Relaxed point defects in ZnIn2SnP4 (I-42m)

Each is one defect in a periodic cell, named by the atoms that it adds and removes. Nearby atoms may have rearranged, and its site needn't be the most stable one. Unless it was free, the lattice is the bulk crystal's, which may come from another functional.

Zn in place of one P atom (In12P23Sn6Zn7, charge +2, atomic moments summing to 0.5 μB), relaxed in r2SCAN:
48
Lattice="2.8881 -8.6642 -5.7944 2.8881 8.6642 -5.7944 8.6642 -2.8881 5.7944" pbc="T T T"
In 5.797 -2.884 -8.738
In 8.735 -0.143 -8.479
In 5.65 2.948 -8.487
P 4.278 -4.225 -7.216
P 7.224 -1.559 -7.107
P 4.232 1.435 -7.121
Sn 5.864 -5.684 -5.93
Zn 2.909 -2.87 -5.815
Zn 8.701 -2.908 -5.772
Zn 8.672 2.885 -5.777
Sn 5.777 5.788 -5.779
Sn 5.768 -0.013 -5.737
Sn 11.553 -0.009 -5.742
Zn 4.257 -7.321 -4.526
P 7.285 -4.272 -4.407
P 13.007 -4.297 -4.4
P 4.261 -1.515 -4.399
P 10.041 -1.5 -4.396
P 7.294 1.497 -4.421
P 4.285 4.282 -4.439
In 8.674 -5.787 -2.917
In 5.789 -2.875 -2.909
In 11.508 -2.908 -2.884
In 8.658 0.006 -2.884
In 2.925 0.053 -2.93
In 5.825 2.931 -2.941
P 10.183 -10.099 -1.384
P 7.193 -7.151 -1.352
P 4.419 -4.37 -1.359
P 10.144 -4.411 -1.367
P 7.159 -1.386 -1.376
P 1.442 -1.349 -1.388
P 4.447 1.417 -1.432
P 10.181 1.401 -1.393
P 7.177 4.417 -1.388
Zn 11.263 5.503 -0.255
Sn 8.671 -2.875 -0.014
Zn 5.793 0.03 -0.037
Zn 11.534 0.026 0.002
Sn 8.643 2.868 -0.036
P 10.227 -7.181 1.381
P 7.173 -4.37 1.369
P 10.171 -1.378 1.364
P 4.37 -1.317 1.356
P 7.162 1.383 1.36
In 8.676 -5.758 2.894
In 5.786 -2.862 2.89
In 8.701 0.038 2.856

Zn in place of one P atom (In12P23Sn6Zn7, charge -2, atomic moments summing to 0.6 μB), loosely relaxed in r2SCAN:
48
Lattice="2.8881 -8.6642 -5.7944 2.8881 8.6642 -5.7944 8.6642 -2.8881 5.7944" pbc="T T T"
In 5.791 -2.828 -8.72
In 8.529 0.174 -8.622
In 5.931 2.741 -8.613
P 4.325 -4.223 -7.221
P 7.29 -1.511 -7.126
P 4.265 1.484 -7.108
Zn 2.917 -2.913 -5.804
Zn 8.71 -2.877 -5.773
Sn 5.774 -0.03 -5.764
Sn 5.725 -5.808 -5.743
Zn 4.132 -7.415 -4.584
P 13.022 -4.285 -4.476
P 7.319 -4.246 -4.437
P 4.273 -1.514 -4.382
P 10.098 -1.477 -4.415
P 7.3 1.506 -4.433
P 4.282 4.312 -4.436
In 8.649 -5.764 -2.903
In 5.799 -2.927 -2.898
In 11.588 -2.885 -2.896
In 2.899 0.023 -2.874
In 8.668 -0.007 -2.904
In 5.783 2.9 -2.933
P 10.133 -10.183 -1.445
P 10.181 -4.388 -1.372
P 1.347 -1.409 -1.447
P 7.163 -1.389 -1.374
P 4.415 1.432 -1.415
P 10.159 1.39 -1.385
P 7.168 4.392 -1.398
P 7.219 -7.154 -1.326
P 4.395 -4.353 -1.321
Zn 11.444 5.691 -0.133
Sn 8.743 -8.654 0.007
Zn 5.82 -5.748 0
Sn 8.678 -2.882 -0.001
Sn 2.876 -2.82 -0.014
Zn 5.723 -0.008 -0.022
Zn 11.541 0.014 0.018
Sn 8.621 2.857 0.009
P 10.271 -7.231 1.423
P 7.181 -4.372 1.392
P 10.159 -1.374 1.395
P 4.3 -1.307 1.409
P 7.118 1.349 1.377
In 8.704 -5.834 2.844
In 5.72 -2.843 2.843
In 8.672 0.032 2.921

Zn in place of one Sn atom (In12P24Sn5Zn7, charge -2), relaxed in r2SCAN:
48
Lattice="2.8881 -8.6642 -5.7944 2.8881 8.6642 -5.7944 8.6642 -2.8881 5.7944" pbc="T T T"
Zn 5.779 -0.007 -11.573
In 5.837 -2.855 -8.639
In 8.614 -0.058 -8.641
In 5.724 2.844 -8.633
P 4.279 -4.277 -7.168
P 7.205 -1.435 -7.086
P 4.346 1.427 -7.084
Sn 5.775 -5.789 -5.794
Zn 8.626 -2.859 -5.847
Zn 5.778 -0.002 -5.804
Sn 11.539 -0.001 -5.78
Zn 2.93 2.856 -5.846
Sn 5.777 5.758 -5.797
Zn 2.926 -2.849 -5.744
Zn 8.623 2.845 -5.75
P 4.351 -1.427 -4.501
P 7.201 1.424 -4.502
P 4.276 -7.277 -4.394
P 7.27 -4.276 -4.417
P 13.054 -4.28 -4.386
P 10.047 -1.518 -4.411
P 4.269 4.272 -4.409
In 2.935 -0.056 -2.952
In 8.619 0.045 -2.959
In 5.823 2.837 -2.956
In 8.655 -5.772 -2.892
In 5.716 -2.851 -2.95
In 11.554 2.878 -2.895
In 8.655 5.765 -2.897
In 11.594 -2.828 -2.847
P 10.159 -10.165 -1.373
P 7.158 -7.174 -1.381
P 4.397 -4.391 -1.384
P 10.17 -4.388 -1.378
P 1.397 -1.386 -1.382
P 7.166 -1.394 -1.401
P 4.383 1.386 -1.395
P 10.153 1.374 -1.38
P 7.151 4.372 -1.378
Sn 8.665 -2.882 -0.013
Zn 5.778 -0.005 -0.018
Sn 8.679 2.897 0.001
P 10.177 -7.17 1.381
P 7.165 -4.391 1.372
P 4.381 -1.384 1.383
P 10.172 -1.392 1.377
P 7.167 1.387 1.379
In 8.678 -0.005 2.899

Zn in place of one Sn atom (In12P24Sn5Zn7, charge -1, atomic moments summing to 0.6 μB), relaxed in r2SCAN:
48
Lattice="2.8881 -8.6642 -5.7944 2.8881 8.6642 -5.7944 8.6642 -2.8881 5.7944" pbc="T T T"
In 8.629 -0.041 -8.655
In 5.814 -2.859 -8.637
In 5.744 2.855 -8.649
P 4.277 -4.281 -7.172
P 7.204 -1.427 -7.106
P 4.357 1.423 -7.108
Sn 5.775 -5.788 -5.797
Zn 8.626 -2.857 -5.808
Zn 2.921 2.846 -5.814
Zn 8.633 2.851 -5.754
Zn 2.895 8.658 -5.788
Zn 2.92 -2.851 -5.748
Zn 5.769 0.008 -5.746
P 4.347 -1.434 -4.509
P 7.212 1.43 -4.504
P 4.276 -7.282 -4.403
P 7.263 -4.273 -4.419
P 13.054 -4.278 -4.399
P 10.047 -1.503 -4.416
P 4.275 4.264 -4.415
In 8.657 -5.772 -2.895
In 5.716 -2.849 -2.939
In 11.582 -2.843 -2.85
In 2.93 -0.057 -2.943
In 8.621 0.039 -2.937
In 5.815 2.835 -2.934
In 8.661 5.77 -2.902
P 10.162 -10.169 -1.376
P 7.159 -7.169 -1.38
P 4.4 -4.394 -1.379
P 10.166 -4.39 -1.383
P 1.396 -1.39 -1.381
P 7.16 -1.393 -1.399
P 4.38 1.38 -1.395
P 10.164 1.373 -1.384
P 7.148 4.382 -1.383
Sn 8.662 -8.661 0.002
Sn 2.894 -2.902 -0.008
Sn 8.66 -2.887 -0.018
Zn 5.778 -0.005 -0.017
Sn 8.673 2.889 0.011
P 10.178 -7.171 1.38
P 7.163 -4.393 1.373
P 4.381 -1.385 1.382
P 10.169 -1.399 1.374
P 7.161 1.384 1.375
In 8.674 -5.782 2.893
In 8.674 -0.005 2.899

Zn in place of one In atom (In11P24Sn6Zn7, charge -1), relaxed in r2SCAN:
48
Lattice="2.8881 -8.6642 -5.7944 2.8881 8.6642 -5.7944 8.6642 -2.8881 5.7944" pbc="T T T"
In 5.782 -2.889 -8.691
P 4.368 1.584 -7.263
P 4.278 -4.276 -7.167
P 7.279 -1.492 -7.173
Zn 2.928 -8.628 -5.751
Sn 5.738 -5.795 -5.757
Zn 8.665 -2.886 -5.795
Sn 5.756 0.034 -5.836
Zn 2.928 2.863 -5.844
P 7.271 -4.276 -4.416
P 13.053 -4.271 -4.41
P 4.281 -1.488 -4.429
P 10.065 -1.505 -4.416
P 7.272 1.502 -4.423
P 4.275 4.273 -4.425
P 4.202 -7.189 -4.319
In 5.751 -8.637 -2.921
Zn 2.886 -5.779 -2.904
In 8.666 -5.767 -2.892
In 5.735 -2.924 -2.888
In 11.588 -2.853 -2.866
In 2.884 -0.012 -2.896
In 8.656 -0.009 -2.909
In 5.766 2.881 -2.899
P 4.297 -4.473 -1.477
P 10.172 -10.167 -1.37
P 7.179 -7.173 -1.372
P 10.18 -4.387 -1.367
P 1.379 -1.391 -1.368
P 7.15 -1.404 -1.387
P 4.369 1.39 -1.363
P 10.161 1.383 -1.386
P 7.166 4.381 -1.38
Zn 5.742 -5.752 -0.051
Sn 8.704 -8.642 0.033
Zn 11.525 -5.81 0.045
Sn 2.908 -2.928 -0.046
Sn 8.663 -2.891 -0.005
Zn 5.77 -0.009 0.001
Sn 8.675 2.887 -0.001
P 7.161 -4.401 1.367
P 4.372 -1.401 1.373
P 10.176 -1.387 1.364
P 7.166 1.387 1.378
P 10.245 -7.249 1.473
In 8.694 -5.805 2.872
In 5.781 -2.887 2.896
In 8.675 -0.003 2.896

Sn in place of one P atom (In12P23Sn7Zn6, charge -1), loosely relaxed in r2SCAN:
48
Lattice="2.8881 -8.6642 -5.7944 2.8881 8.6642 -5.7944 8.6642 -2.8881 5.7944" pbc="T T T"
In 5.793 -2.837 -8.72
In 8.748 -0.041 -8.603
In 5.727 2.964 -8.594
P 4.308 -4.217 -7.213
P 7.299 -1.537 -7.123
P 4.237 1.507 -7.11
Sn 5.822 -5.723 -5.826
Zn 2.909 -2.879 -5.801
Zn 8.708 -2.888 -5.764
Sn 5.79 -0.002 -5.799
P 13 -4.304 -4.458
Sn 4.167 -7.386 -4.437
P 7.326 -4.247 -4.408
P 4.287 -1.492 -4.41
P 10.089 -1.478 -4.415
P 7.301 1.504 -4.437
P 4.278 4.301 -4.429
In 8.66 -5.779 -2.889
In 5.781 -2.904 -2.903
In 11.575 -2.874 -2.896
In 2.9 0.017 -2.892
In 8.667 -0.004 -2.906
In 5.792 2.897 -2.939
In 11.527 2.869 -2.935
P 10.119 -10.168 -1.436
P 10.177 -4.378 -1.382
P 1.376 -1.427 -1.45
P 7.17 -1.39 -1.387
P 4.427 1.417 -1.419
P 10.155 1.384 -1.377
P 7.164 4.385 -1.39
P 7.216 -7.17 -1.331
P 4.385 -4.344 -1.331
Zn 11.406 5.633 -0.178
Sn 8.722 -8.65 0.019
Zn 5.791 -5.771 -0.02
Sn 8.673 -2.882 -0.005
Sn 2.884 -2.841 0.003
Zn 5.76 -0.006 -0.021
Zn 11.524 0.005 0.036
Sn 8.617 2.849 -0.001
P 10.172 -7.124 1.391
P 7.167 -4.386 1.357
P 4.411 -1.396 1.383
P 10.145 -1.381 1.405
P 7.132 1.358 1.385
In 5.763 -2.907 2.858
In 8.669 0.023 2.923

Sn in place of one Zn atom (In12P24Sn7Zn5, charge +2), loosely relaxed in r2SCAN:
48
Lattice="2.8881 -8.6642 -5.7944 2.8881 8.6642 -5.7944 8.6642 -2.8881 5.7944" pbc="T T T"
Sn 5.774 0.004 -11.583
In 5.829 -2.922 -8.651
In 8.705 -0.054 -8.638
In 5.721 2.932 -8.642
P 4.269 -4.268 -7.164
P 4.274 1.498 -7.157
P 7.277 -1.505 -7.148
Sn 5.827 -5.73 -5.833
Zn 2.89 -2.864 -5.8
Zn 8.664 -2.894 -5.786
Sn 5.779 0.003 -5.785
Sn 11.511 0.04 -5.755
Zn 8.652 2.876 -5.802
Sn 5.812 5.734 -5.753
P 7.28 -4.264 -4.401
P 4.278 -1.504 -4.422
P 10.041 -1.502 -4.42
P 7.28 1.502 -4.42
P 4.266 4.263 -4.419
P 4.349 -7.202 -4.336
P 12.974 -4.346 -4.342
In 8.668 -5.768 -2.901
In 5.774 -2.875 -2.897
In 8.643 -0.007 -2.902
In 2.934 0.05 -2.947
In 5.778 2.874 -2.909
In 11.489 2.852 -2.946
In 8.624 5.712 -2.943
In 11.502 -2.837 -2.85
P 10.098 -10.099 -1.461
P 1.45 -1.452 -1.455
P 7.166 -7.151 -1.383
P 4.397 -4.387 -1.381
P 10.157 -4.392 -1.374
P 7.157 -1.388 -1.378
P 4.397 1.384 -1.372
P 10.162 1.371 -1.385
P 7.144 4.387 -1.379
Sn 8.62 2.844 -0.058
Sn 8.66 -2.883 -0.018
Zn 5.788 -0.006 -0.011
Zn 11.551 -0.002 -0.008
P 7.158 -4.391 1.347
P 10.174 -7.149 1.368
P 4.395 -1.38 1.374
P 10.166 -1.387 1.36
P 7.149 1.386 1.376
In 8.719 0.044 2.842

Sn in place of one Zn atom (In12P24Sn7Zn5, charge +1, atomic moments summing to 0.5 μB), relaxed in r2SCAN:
48
Lattice="2.8881 -8.6642 -5.7944 2.8881 8.6642 -5.7944 8.6642 -2.8881 5.7944" pbc="T T T"
In 5.829 -2.928 -8.651
In 8.697 -0.041 -8.662
In 5.731 2.917 -8.662
P 4.273 -4.276 -7.159
P 7.287 -1.501 -7.159
P 4.275 1.5 -7.157
Sn 5.806 -5.752 -5.812
Zn 8.67 -2.888 -5.792
Sn 5.787 0.001 -5.79
Zn 2.887 2.886 -5.792
Zn 8.653 2.879 -5.778
Sn 5.859 5.687 -5.79
P 7.286 -4.26 -4.417
P 4.287 -1.507 -4.428
P 10.042 -1.489 -4.42
P 7.28 1.5 -4.405
P 4.282 4.262 -4.416
P 4.328 -7.226 -4.344
P 12.972 -4.353 -4.31
In 8.659 -5.762 -2.901
In 5.779 -2.887 -2.899
In 11.501 -2.841 -2.853
In 2.936 0.029 -2.942
In 8.652 -0.007 -2.89
In 5.78 2.879 -2.896
In 11.526 2.857 -2.927
In 8.633 5.76 -2.93
P 10.034 -10.003 -1.462
P 1.539 -1.518 -1.458
P 7.112 -7.099 -1.399
P 4.446 -4.443 -1.398
P 10.149 -4.389 -1.363
P 7.157 -1.391 -1.373
P 4.393 1.384 -1.369
P 10.166 1.382 -1.372
P 7.158 4.4 -1.382
Sn 8.577 -8.573 0.003
Zn 11.55 -5.763 -0.002
Sn 8.648 -2.891 0.004
Zn 5.775 -0.014 -0.006
Sn 8.624 2.861 -0.035
P 10.164 -7.158 1.367
P 7.154 -4.392 1.387
P 4.385 -1.388 1.366
P 10.163 -1.387 1.374
P 7.139 1.391 1.37
In 8.696 0.052 2.847
Sn 8.64 -2.908 5.71

In in place of one P atom (In13P23Sn6Zn6, charge -2), loosely relaxed in r2SCAN:
48
Lattice="2.8881 -8.6642 -5.7944 2.8881 8.6642 -5.7944 8.6642 -2.8881 5.7944" pbc="T T T"
In 5.8 -2.819 -8.711
In 5.765 2.932 -8.623
P 4.316 -4.207 -7.216
P 7.315 -1.533 -7.11
P 4.239 1.519 -7.088
Sn 5.766 -5.765 -5.77
Zn 2.914 -2.874 -5.806
Zn 8.714 -2.885 -5.755
Sn 5.796 -0.002 -5.798
In 4.098 -7.457 -4.454
P 13.01 -4.298 -4.475
P 7.33 -4.248 -4.414
P 4.292 -1.488 -4.403
P 10.107 -1.472 -4.413
P 7.308 1.513 -4.437
P 4.281 4.315 -4.424
In 8.648 -5.775 -2.885
In 5.788 -2.916 -2.904
In 11.6 -2.862 -2.893
In 2.908 0.024 -2.881
In 8.677 -0.001 -2.909
In 5.789 2.898 -2.934
In 5.839 -8.667 -2.838
P 1.366 -1.431 -1.468
P 10.113 -10.175 -1.45
P 10.183 -4.369 -1.388
P 7.175 -1.388 -1.39
P 4.426 1.428 -1.414
P 10.154 1.389 -1.369
P 7.169 4.381 -1.383
P 7.223 -7.177 -1.327
P 4.376 -4.338 -1.332
Zn 11.387 5.617 -0.222
Sn 8.742 -8.639 0.019
Zn 5.796 -5.764 -0.039
Sn 8.678 -2.878 -0.006
Sn 2.888 -2.824 0.001
Zn 5.745 -0.015 -0.03
Sn 8.606 2.839 0.024
Zn 11.522 0.009 0.051
P 7.168 -4.388 1.35
P 10.184 -7.116 1.396
P 4.415 -1.401 1.392
P 10.141 -1.377 1.416
P 7.112 1.34 1.391
In 8.642 -5.804 2.846
In 5.759 -2.91 2.851
In 8.669 0.033 2.938

In in place of one P atom (In13P23Sn6Zn6, charge -1, atomic moments summing to 0.6 μB), loosely relaxed in r2SCAN:
48
Lattice="2.8881 -8.6642 -5.7944 2.8881 8.6642 -5.7944 8.6642 -2.8881 5.7944" pbc="T T T"
In 5.789 -2.828 -8.741
In 8.685 0.056 -8.506
In 5.806 2.899 -8.492
P 4.32 -4.207 -7.229
P 7.28 -1.538 -7.112
P 4.237 1.476 -7.093
Sn 5.813 -5.725 -5.814
Zn 2.931 -2.889 -5.803
Zn 8.719 -2.886 -5.771
Sn 5.781 -0.022 -5.765
In 4.105 -7.441 -4.538
P 12.99 -4.312 -4.488
P 7.339 -4.235 -4.413
P 4.281 -1.503 -4.383
P 10.094 -1.481 -4.415
P 7.304 1.504 -4.437
P 4.276 4.305 -4.441
In 8.673 -5.767 -2.901
In 5.802 -2.904 -2.901
In 11.58 -2.89 -2.906
In 2.9 0.03 -2.886
In 8.667 -0.009 -2.906
In 5.79 2.902 -2.948
P 10.105 -10.169 -1.477
P 1.36 -1.428 -1.475
P 10.187 -4.385 -1.371
P 7.167 -1.384 -1.374
P 4.43 1.429 -1.43
P 10.159 1.381 -1.39
P 7.16 4.389 -1.404
P 7.258 -7.135 -1.291
P 4.417 -4.318 -1.292
Zn 11.346 5.601 -0.242
Sn 8.747 -8.671 0.024
Zn 5.815 -5.757 0.012
Sn 8.68 -2.879 -0.005
Sn 2.86 -2.819 0
Zn 5.735 -0.003 -0.027
Zn 11.522 0.012 0.028
Sn 8.605 2.838 -0.014
P 10.258 -7.201 1.407
P 7.183 -4.373 1.38
P 10.152 -1.375 1.398
P 4.325 -1.325 1.395
P 7.119 1.346 1.374
In 8.678 -5.834 2.837
In 5.72 -2.874 2.832
In 8.675 0.036 2.913

In in place of one Zn atom (In13P24Sn6Zn5, charge +1), loosely relaxed in r2SCAN:
48
Lattice="2.8881 -8.6642 -5.7944 2.8881 8.6642 -5.7944 8.6642 -2.8881 5.7944" pbc="T T T"
In 5.802 -2.92 -8.663
In 8.7 -0.025 -8.654
In 5.75 2.924 -8.653
P 4.274 -4.28 -7.159
P 7.279 -1.503 -7.169
P 4.276 1.496 -7.168
In 2.887 -8.662 -5.793
Sn 5.814 -5.746 -5.807
Zn 2.894 -2.874 -5.795
Zn 8.666 -2.884 -5.793
Sn 5.787 0.002 -5.798
Sn 11.53 0.03 -5.78
Zn 8.659 2.884 -5.798
Sn 5.795 5.75 -5.781
P 7.29 -4.26 -4.409
P 4.289 -1.499 -4.428
P 10.05 -1.497 -4.422
P 7.28 1.503 -4.418
P 4.268 4.267 -4.423
P 4.354 -7.197 -4.33
P 12.967 -4.355 -4.338
In 8.667 -5.769 -2.897
In 5.777 -2.882 -2.898
In 11.511 -2.863 -2.863
In 2.924 0.028 -2.935
In 8.652 -0.007 -2.902
In 5.774 2.881 -2.908
In 11.514 2.855 -2.935
In 8.626 5.743 -2.933
P 10.086 -10.092 -1.466
P 1.456 -1.464 -1.468
P 7.166 -7.148 -1.372
P 4.4 -4.385 -1.37
P 10.153 -4.389 -1.362
P 7.159 -1.388 -1.378
P 4.393 1.388 -1.374
P 10.157 1.378 -1.38
P 7.148 4.389 -1.382
Sn 8.653 -2.886 -0.004
Zn 5.775 -0.011 -0.006
Zn 11.55 -0.006 -0.008
Sn 8.626 2.859 -0.034
P 10.173 -7.162 1.37
P 7.155 -4.39 1.367
P 4.379 -1.386 1.37
P 10.162 -1.387 1.369
P 7.144 1.385 1.369
In 8.692 0.036 2.858

Sn in place of one In atom (In23P48Sn13Zn12, charge +1), relaxed in r2SCAN:
96
Lattice="-8.6642 -8.6642 -5.7944 8.6642 -8.6642 -5.7944 5.7762 -5.7762 11.5889" pbc="T T T"
P 1.389 -15.93 -10.194
Sn 0.004 -14.438 -8.69
P -1.49 -15.821 -7.185
P 1.496 -13.051 -7.187
Sn 0.034 -17.338 -5.781
Zn 2.901 -14.462 -5.795
Zn -2.897 -14.414 -5.792
Sn 5.78 -11.562 -5.795
Sn -0.026 -11.537 -5.781
P 4.279 -18.828 -4.421
P 1.508 -15.821 -4.409
P 4.27 -13.056 -4.422
P -1.504 -13.05 -4.41
P 1.507 -10.06 -4.425
P 7.283 -10.059 -4.418
P -4.279 -10.04 -4.419
P -1.492 -7.273 -4.421
P 4.266 -7.273 -4.414
In 2.903 -17.331 -2.896
In 5.774 -14.45 -2.898
In 0.005 -14.434 -2.888
In 2.898 -11.55 -2.895
In 8.664 -11.566 -2.898
In -2.893 -11.542 -2.89
In -5.757 -8.675 -2.866
In 0.002 -8.666 -2.903
In 5.766 -8.678 -2.925
In -2.867 -5.776 -2.896
In 2.875 -5.77 -2.896
P 1.398 -18.708 -1.371
P -1.38 -15.939 -1.378
P 4.392 -15.949 -1.365
P -4.382 -12.943 -1.381
P 1.397 -12.934 -1.376
P 7.158 -12.942 -1.381
P -1.379 -10.164 -1.381
P 4.401 -10.156 -1.376
P 10.168 -10.177 -1.38
P -4.371 -7.161 -1.379
P 1.39 -7.17 -1.381
P -1.377 -4.386 -1.376
P 4.38 -4.383 -1.379
Zn 0.003 -17.326 0.004
Zn 5.804 -17.322 0
Sn -2.882 -14.439 0.002
Sn 2.896 -14.434 0.004
Sn 8.673 -14.434 -0.01
Zn -5.765 -11.561 0
Zn 0.005 -11.552 0
Zn 5.783 -11.552 0.002
Sn -2.874 -8.667 0.004
Sn 2.889 -8.663 0.002
Zn 0.006 -5.781 -0.002
Sn 2.882 -2.883 0.008
P 4.393 -18.721 1.393
P 1.398 -15.941 1.378
P 7.167 -15.927 1.378
P -1.378 -12.942 1.376
P 4.39 -12.931 1.381
P 10.168 -12.937 1.376
P 1.388 -10.162 1.378
P 7.17 -10.153 1.373
P -1.384 -7.16 1.376
P 4.402 -7.165 1.367
P 1.391 -4.393 1.377
In 2.876 -17.308 2.926
In 8.682 -17.31 2.868
In 0.003 -14.44 2.897
In 5.785 -14.42 2.898
In 11.548 -14.448 2.89
In -2.883 -11.554 2.885
In 2.889 -11.543 2.901
In 8.674 -11.547 2.895
In 0.009 -8.654 2.893
In 5.781 -8.658 2.9
In 2.9 -5.776 2.891
P -1.497 -15.811 4.429
P 4.278 -15.808 4.417
P 10.05 -15.835 4.421
P 13.054 -13.053 4.408
P 1.495 -13.047 4.423
P 7.285 -13.04 4.418
P -1.501 -10.048 4.408
P 4.28 -10.047 4.415
P 1.511 -7.275 4.414
Zn 2.885 -14.426 5.801
Zn 8.663 -14.441 5.789
Zn 14.419 -14.436 5.792
Sn 11.541 -11.577 5.783
Sn 0.014 -11.519 5.785
Sn 5.782 -11.541 5.797
Zn 2.899 -8.66 5.793
P 1.517 -10.05 7.175
P 7.279 -10.039 7.177
P 4.282 -7.274 7.173
In 5.78 -8.651 8.7

In in place of one Sn atom (In25P48Sn11Zn12, charge -1), relaxed in r2SCAN:
96
Lattice="-8.6642 -8.6642 -5.7944 8.6642 -8.6642 -5.7944 5.7762 -5.7762 11.5889" pbc="T T T"
Zn -0.002 -17.319 -11.579
P 1.387 -15.937 -10.199
In -0.033 -14.45 -8.68
P 1.497 -13.059 -7.175
Zn 2.885 -14.439 -5.771
Sn -0.004 -11.566 -5.794
Sn 5.79 -11.539 -5.781
Zn -2.886 -8.674 -5.8
Zn 2.884 -8.672 -5.797
P 4.266 -18.827 -4.414
P 1.514 -15.81 -4.415
P -1.504 -13.061 -4.415
P 4.284 -13.039 -4.419
P -4.274 -10.054 -4.424
P 1.498 -10.062 -4.418
P 7.283 -10.043 -4.404
P -1.506 -7.281 -4.416
P 4.267 -7.279 -4.429
In 2.874 -17.297 -2.91
In 0.026 -14.452 -2.91
In 5.774 -14.434 -2.895
In -2.891 -11.56 -2.902
In 2.888 -11.554 -2.888
In 8.691 -11.539 -2.883
In -5.789 -8.694 -2.886
In -0.003 -8.673 -2.901
In 5.785 -8.632 -2.887
In -2.897 -5.782 -2.893
In 2.889 -5.779 -2.901
P 4.393 -15.939 -1.373
P 1.38 -12.935 -1.368
P 7.159 -12.931 -1.382
P -1.394 -10.165 -1.376
P 4.394 -10.163 -1.382
P 10.18 -10.18 -1.379
P -4.4 -7.164 -1.379
P 1.389 -7.174 -1.384
P 7.149 -7.15 -1.381
P -1.391 -4.39 -1.378
P 4.378 -4.384 -1.377
Zn 5.78 -17.324 0
Sn 2.879 -14.446 0.002
Sn 8.662 -14.425 0
Zn -0.003 -11.548 0.007
Zn 5.775 -11.545 0.02
Sn -2.901 -8.664 0.002
Sn 2.898 -8.666 0.001
In 8.664 -8.664 0.001
Zn 0.002 -5.785 -0.007
Zn 5.78 -5.786 -0.02
Sn 2.88 -2.886 -0.002
P 4.389 -18.71 1.366
P 1.379 -15.949 1.378
P 7.169 -15.937 1.377
P -1.392 -12.943 1.38
P 4.376 -12.948 1.375
P 10.162 -12.932 1.38
P 1.386 -10.158 1.381
P 7.147 -10.177 1.382
P -1.392 -7.164 1.375
P 4.392 -7.166 1.381
P 1.381 -4.394 1.369
In 2.885 -17.335 2.894
In 8.657 -17.331 2.905
In -0.002 -14.443 2.898
In 5.773 -14.439 2.893
In 11.546 -14.432 2.895
In 2.888 -11.551 2.898
In -2.896 -11.548 2.893
In 8.631 -11.541 2.885
In -0.002 -8.66 2.899
In 5.784 -8.695 2.886
In 2.889 -5.777 2.89
P 4.278 -15.834 4.41
P 10.056 -15.831 4.416
P 1.5 -13.054 4.417
P 7.272 -13.061 4.421
P 13.051 -13.05 4.417
P -1.5 -10.054 4.417
P 10.051 -10.054 4.401
P 4.263 -10.049 4.428
P 1.496 -7.27 4.418
P 7.281 -7.285 4.404
P 4.282 -4.288 4.418
Sn -0.004 -11.558 5.803
Sn 5.77 -11.556 5.794
Sn 11.543 -11.545 5.788
Zn 2.882 -8.659 5.801
Zn 8.665 -8.674 5.784
Sn 5.787 -5.789 5.783
Zn 2.884 -2.887 5.774
P 1.496 -10.05 7.176
P 7.273 -10.054 7.17
P 4.276 -7.272 7.175
In 5.772 -8.667 8.691
P 7.152 -7.158 10.211
